Relaxed point defects in GeSnO3 (R-3)

Each is one defect in a periodic cell, named by the atoms that it adds and removes. Nearby atoms may have rearranged, and its site needn't be the most stable one. Unless it was free, the lattice is the bulk crystal's, which may come from another functional.

One O vacancy (Ge12O35Sn12, charge +2), loosely relaxed in r2SCAN+rVV10:
59
Lattice="4.9238 -8.5283 0 -2.4619 -7.1069 6.9533 -7.3858 -1.4214 -6.9533" pbc="T T T"
O -4.073 -9.793 -4.489
O -1.622 -8.626 -4.515
O -4.284 -7.074 -4.491
O -6.455 -5.491 -4.524
O -4.016 -4.347 -4.464
O -6.746 -2.812 -4.515
Ge -2.498 -9.925 -3.455
Ge -0.047 -8.525 -3.515
Ge -4.951 -8.499 -3.43
Ge -4.922 -5.651 -3.416
Ge -2.439 -4.277 -3.435
Ge -7.387 -4.23 -3.45
O 1.604 -8.696 -2.519
O -8.276 -5.579 -2.46
O -3.161 -11.354 -2.403
O -5.864 -9.79 -2.382
O -0.882 -9.822 -2.449
O -3.375 -8.631 -2.384
O -5.641 -7.079 -2.397
O -0.647 -7.123 -2.426
O -3.35 -5.534 -2.37
O -0.864 -4.443 -2.394
O -5.824 -4.349 -2.387
O -3.057 -2.786 -2.421
Sn 2.483 -7.124 -1.322
Sn -4.948 -11.362 -1.239
Sn 0.007 -11.322 -1.239
Sn -7.439 -7.104 -1.233
Sn -2.434 -7.104 -1.233
Sn 0.157 -3.169 -1.121
Sn -7.487 -10.071 1.224
Sn -2.431 -10.02 1.209
Sn -4.93 -5.677 1.23
Sn -4.973 -14.201 1.263
Sn 2.469 -9.911 1.268
Sn 0.172 -5.629 1.251
O -6.582 -8.414 2.284
O -1.719 -5.604 2.279
O -1.779 -14.231 2.4
O -4.034 -12.663 2.441
O 0.908 -12.676 2.391
O -1.558 -11.525 2.413
O 3.365 -11.457 2.424
O 0.668 -9.936 2.443
O -4.147 -9.946 2.504
O -1.605 -8.478 2.467
O -3.981 -7.324 2.478
O 0.842 -7.204 2.469
Ge -5.093 -8.574 3.284
Ge -2.338 -6.985 3.261
Ge 2.479 -12.744 3.442
Ge -2.453 -12.821 3.453
Ge 0.015 -11.392 3.451
Ge -0.015 -8.551 3.517
O 1.803 -14.263 4.415
O -0.888 -12.671 4.518
O 1.566 -11.515 4.526
O -1.01 -7.281 4.53
O -0.672 -10.01 4.555

One interstitial Ge atom (Ge13O36Sn12, charge +2), loosely relaxed in r2SCAN+rVV10:
61
Lattice="4.9238 -8.5283 0 -2.4619 -7.1069 6.9533 -7.3858 -1.4214 -6.9533" pbc="T T T"
O -4.036 -9.806 -4.584
O -4.052 -4.411 -4.551
O -1.543 -8.678 -4.541
O -4.179 -7.076 -4.462
O -6.491 -5.571 -4.538
O -6.708 -2.856 -4.546
Ge -2.452 -4.28 -3.687
Ge -2.483 -9.97 -3.534
Ge -4.929 -8.516 -3.502
Ge 0.014 -8.55 -3.469
Ge -4.949 -5.683 -3.466
Ge -7.405 -4.28 -3.501
O -5.805 -9.814 -2.463
O -3.129 -11.379 -2.445
O -0.953 -9.787 -2.406
O -3.373 -8.706 -2.446
O 1.556 -8.692 -2.369
O -5.576 -7.096 -2.412
O -0.681 -7.13 -2.417
O -8.279 -5.561 -2.432
O -3.268 -5.514 -2.36
O -5.826 -4.38 -2.435
O -3.14 -2.948 -2.357
O -0.98 -4.347 -2.346
Sn -4.924 -11.341 -1.263
Sn -7.385 -7.085 -1.251
Sn -0.249 -11.316 -1.222
Sn -2.423 -7.353 -1.229
Sn 2.461 -7.097 -1.218
Ge -2.467 -4.266 -0.968
Sn -4.916 -14.284 1.215
Sn -7.404 -9.919 1.239
Sn 2.431 -9.963 1.255
Sn -2.405 -9.938 1.281
Sn -4.899 -5.706 1.289
Sn -0.031 -5.675 1.253
O -3.984 -12.702 2.408
O 0.867 -12.665 2.449
O 3.335 -11.501 2.421
O -4.233 -9.917 2.428
O 0.646 -9.946 2.414
O -1.568 -8.386 2.435
O 0.89 -7.197 2.406
O -1.808 -5.675 2.43
O -1.753 -14.232 2.464
O -1.617 -11.471 2.514
O -6.489 -8.48 2.514
O -4.039 -7.242 2.462
Ge -2.444 -12.826 3.514
Ge 2.445 -12.787 3.498
Ge -0.002 -11.366 3.501
Ge -4.905 -8.517 3.532
Ge 0.014 -8.499 3.458
Ge -2.459 -7.085 3.492
O 1.771 -14.211 4.546
O 1.564 -11.481 4.541
O -0.635 -9.918 4.537
O -0.893 -7.228 4.542
O -0.918 -12.641 4.58
O -3.336 -8.401 4.556
Sn -2.287 -9.784 5.75

Ge in place of one Sn atom (Ge13O36Sn11, charge +2), loosely relaxed in r2SCAN+rVV10:
60
Lattice="4.9238 -8.5283 0 -2.4619 -7.1069 6.9533 -7.3858 -1.4214 -6.9533" pbc="T T T"
O -4.034 -9.819 -4.496
O -1.58 -8.651 -4.486
O -4.238 -7.098 -4.491
O -6.488 -5.548 -4.518
O -4.045 -4.39 -4.548
O -6.727 -2.835 -4.505
Ge -4.914 -8.518 -3.45
Ge -0.015 -8.539 -3.458
Ge -4.931 -5.686 -3.45
Ge -2.514 -4.285 -3.515
Ge -2.467 -9.949 -3.434
Ge -7.383 -4.261 -3.445
O -0.761 -4.167 -2.586
O -3.122 -2.846 -2.471
O -3.137 -11.376 -2.395
O -5.852 -9.825 -2.413
O -0.885 -9.82 -2.398
O -3.37 -8.665 -2.377
O 1.588 -8.673 -2.422
O -5.612 -7.108 -2.412
O -0.653 -7.082 -2.4
O -8.287 -5.567 -2.414
O -3.331 -5.535 -2.4
O -5.81 -4.384 -2.411
Sn 2.434 -7.07 -1.258
Sn -4.898 -11.354 -1.206
Sn 0.009 -11.369 -1.22
Sn -7.401 -7.109 -1.241
Sn -2.476 -7.132 -1.205
Sn -0.015 -2.822 -0.939
Sn -4.909 -5.734 1.209
Sn 0.036 -5.648 1.249
Sn -4.931 -14.246 1.263
Sn -7.441 -9.964 1.254
Sn 2.495 -9.939 1.286
O -1.774 -14.239 2.41
O 0.91 -12.69 2.393
O 3.354 -11.493 2.449
O -1.598 -11.441 2.356
O -4.176 -9.954 2.362
O -1.601 -8.469 2.363
O -6.514 -8.416 2.396
O 0.9 -7.216 2.397
O -1.773 -5.673 2.396
O -4.038 -12.69 2.468
O 0.701 -9.944 2.455
O -4.039 -7.233 2.461
Ge -2.459 -9.958 3.014
Ge -2.449 -12.851 3.433
Ge 0.046 -11.412 3.42
Ge -4.981 -8.523 3.434
Ge 0.04 -8.485 3.439
Ge -2.448 -7.056 3.428
Ge 2.471 -12.787 3.489
O -0.922 -9.954 4.363
O -3.226 -8.623 4.364
O 1.781 -14.242 4.525
O -0.895 -12.653 4.469
O 1.535 -11.495 4.542
O -0.909 -7.241 4.483

One Ge vacancy (Ge11O36Sn12, charge -4), loosely relaxed in r2SCAN+rVV10:
59
Lattice="4.9238 -8.5283 0 -2.4619 -7.1069 6.9533 -7.3858 -1.4214 -6.9533" pbc="T T T"
O -4.124 -9.765 -4.709
O -1.483 -8.592 -4.681
O -6.711 -2.943 -4.714
O -4.205 -7.113 -4.492
O -6.502 -5.589 -4.534
O -4.029 -4.401 -4.539
Ge -4.742 -8.627 -3.464
Ge -0.18 -8.63 -3.458
Ge -4.955 -5.707 -3.485
Ge -2.481 -4.275 -3.485
Ge -7.374 -4.072 -3.488
O -5.802 -9.863 -2.465
O 1.6 -8.596 -2.456
O -5.636 -7.118 -2.459
O -8.248 -5.611 -2.479
O -5.799 -4.371 -2.462
O -0.71 -7.097 -2.449
O -3.362 -5.556 -2.425
O -0.89 -4.39 -2.444
O -3.122 -2.85 -2.4
O -3.132 -11.509 -2.236
O -0.773 -9.747 -2.188
O -3.472 -8.604 -2.19
Sn -7.361 -7.08 -1.302
Sn 2.44 -7.105 -1.277
Sn -0.01 -2.851 -1.277
Sn -4.839 -11.343 -1.244
Sn -0.062 -11.339 -1.244
Sn -2.5 -7.149 -1.243
Sn -4.905 -14.298 1.252
Sn -2.476 -9.969 1.255
Sn -7.453 -9.945 1.255
Sn 2.535 -9.897 1.255
Sn -4.942 -5.696 1.272
Sn 0.038 -5.691 1.286
O 0.897 -12.684 2.439
O -4.016 -12.647 2.395
O -1.564 -11.504 2.421
O 3.336 -11.475 2.445
O 0.664 -9.954 2.396
O -1.571 -8.412 2.418
O -4.029 -7.257 2.412
O 0.868 -7.199 2.447
O -1.801 -5.689 2.407
O -1.732 -14.212 2.457
O -4.243 -9.936 2.45
O -6.514 -8.437 2.469
Ge -2.465 -12.827 3.459
Ge 2.496 -12.776 3.49
Ge 0.012 -11.365 3.469
Ge -4.962 -8.514 3.503
Ge 0.035 -8.51 3.457
Ge -2.462 -7.113 3.462
O 1.78 -14.224 4.514
O -0.904 -12.64 4.538
O 1.557 -11.507 4.542
O -0.69 -9.943 4.5
O -3.351 -8.399 4.529
O -0.907 -7.246 4.53

One interstitial O atom (Ge12O37Sn12, charge -2), loosely relaxed in r2SCAN+rVV10:
61
Lattice="4.9238 -8.5283 0 -2.4619 -7.1069 6.9533 -7.3858 -1.4214 -6.9533" pbc="T T T"
O -4.087 -4.406 -4.62
O -4.057 -9.869 -4.503
O -1.612 -8.652 -4.518
O -4.287 -7.132 -4.511
O -6.528 -5.543 -4.537
O -6.726 -2.814 -4.48
Ge -2.486 -4.23 -3.646
Ge -0.053 -8.484 -3.477
Ge -4.94 -5.698 -3.497
Ge -7.388 -4.259 -3.457
Ge -2.509 -9.922 -3.404
Ge -4.94 -8.566 -3.39
O -0.858 -4.243 -2.737
O -3.174 -2.831 -2.55
O 1.522 -8.623 -2.455
O -0.712 -7.003 -2.48
O -3.33 -5.486 -2.515
O -3.131 -11.397 -2.369
O -0.895 -9.799 -2.418
O -3.4 -8.677 -2.395
O -5.615 -7.081 -2.397
O -8.274 -5.562 -2.388
O -5.8 -4.379 -2.432
O -5.832 -9.867 -2.282
Sn 0.045 -11.349 -1.295
Sn 2.405 -7.099 -1.253
Sn -4.923 -11.421 -1.204
Sn -7.394 -7.117 -1.243
Sn -0.277 -3.019 -1.12
Sn -2.303 -6.572 -1.016
O -1.487 -4.725 -0.253
Sn -5.001 -14.28 1.247
Sn -7.464 -9.919 1.23
Sn -2.425 -9.906 1.224
Sn -4.891 -5.651 1.224
Sn -0.029 -5.69 1.154
Sn 2.465 -9.976 1.283
O -4.052 -12.666 2.276
O -1.5 -11.536 2.3
O -4.332 -9.886 2.253
O -1.802 -14.216 2.368
O 0.917 -12.687 2.436
O -6.546 -8.356 2.39
O -4.036 -7.187 2.403
O 3.341 -11.488 2.485
O 0.707 -9.965 2.469
O -1.575 -8.431 2.479
O -1.736 -5.721 2.499
O 0.879 -7.298 2.585
Ge -2.47 -12.763 3.355
Ge -4.961 -8.489 3.405
Ge 2.471 -12.824 3.5
Ge 0.001 -11.382 3.485
Ge -2.472 -7.137 3.521
Ge -0.011 -8.573 3.583
O 1.766 -14.231 4.548
O -0.924 -12.686 4.476
O -0.705 -10.02 4.539
O -3.445 -8.423 4.49
O 1.563 -11.539 4.564
O -0.94 -7.275 4.626
